Relaxed structures from a DFT study of atomic Ru adsorbed on Al-terminated RuAl(100)

They can include metastable forms and reference structures, such as a clean host or a free molecule. Learned potentials proposed many of the starting structures, and made any amorphous part.

A slab (Al48Ru37), relaxed in rev-vdW-DF2 with the first 48 atoms held:
85
Lattice="10.7907 0 0 -4.1503 9.9606 0 0 0 22.5" pbc="T T F"
Al 0 0 6
Al 4.15 0.83 6
Al 8.3 1.66 6
Al 1.66 2.49 6
Al 5.81 3.32 6
Al -0.83 4.15 6
Al 3.32 4.98 6
Al 7.471 5.81 6
Al 0.83 6.64 6
Al 4.98 7.471 6
Al -1.66 8.3 6
Al 2.49 9.131 6
Ru 2.075 0.415 7.496
Ru 6.225 1.245 7.496
Ru -0.415 2.075 7.496
Ru 3.735 2.905 7.496
Ru 7.886 3.735 7.496
Ru 1.245 4.565 7.496
Ru 5.395 5.395 7.496
Ru -1.245 6.225 7.496
Ru 2.905 7.056 7.496
Ru 7.055 7.886 7.496
Ru 0.415 8.716 7.496
Ru 4.565 9.546 7.496
Al 0 0 8.993
Al 4.15 0.83 8.993
Al 8.3 1.66 8.993
Al 1.66 2.49 8.993
Al 5.81 3.32 8.993
Al -0.83 4.15 8.993
Al 3.32 4.98 8.993
Al 7.471 5.81 8.993
Al 0.83 6.64 8.993
Al 4.98 7.471 8.993
Al -1.66 8.3 8.993
Al 2.49 9.131 8.993
Ru 2.075 0.415 10.489
Ru 6.225 1.245 10.489
Ru -0.415 2.075 10.489
Ru 3.735 2.905 10.489
Ru 7.886 3.735 10.489
Ru 1.245 4.565 10.489
Ru 5.395 5.395 10.489
Ru -1.245 6.225 10.489
Ru 2.905 7.056 10.489
Ru 7.055 7.886 10.489
Ru 0.415 8.716 10.489
Ru 4.565 9.546 10.489
Al 0.017 0.007 11.983
Al 4.125 0.829 11.968
Al 8.326 1.661 11.968
Al 1.643 2.483 11.983
Al 5.802 3.344 11.968
Al -0.824 4.148 11.973
Al 3.32 4.999 11.983
Al 7.466 5.815 11.973
Al 0.834 6.636 11.973
Al 4.98 7.452 11.983
Al -1.666 8.303 11.973
Al 2.499 9.107 11.968
Ru 6.225 1.245 13.351
Ru 3.739 2.903 13.509
Ru 7.878 3.724 13.498
Ru 1.243 4.566 13.537
Ru -1.245 6.225 13.542
Ru 7.057 7.884 13.537
Ru 0.423 8.727 13.498
Ru 4.562 9.548 13.509
Ru 2.108 0.423 13.572
Ru -0.448 2.067 13.572
Ru 5.4 5.362 13.572
Ru 2.9 7.089 13.572
Al 1.657 2.492 14.798
Al -0.847 4.143 14.796
Al 3.317 4.982 14.798
Al 7.47 5.792 14.796
Al 0.83 6.659 14.796
Al 4.983 7.468 14.798
Al -1.643 8.307 14.796
Al -4.147 9.959 14.798
Al 4.257 0.85 14.909
Al 8.194 1.64 14.91
Al 5.833 3.214 14.91
Al 2.468 9.237 14.91
Ru 6.225 1.245 16.337
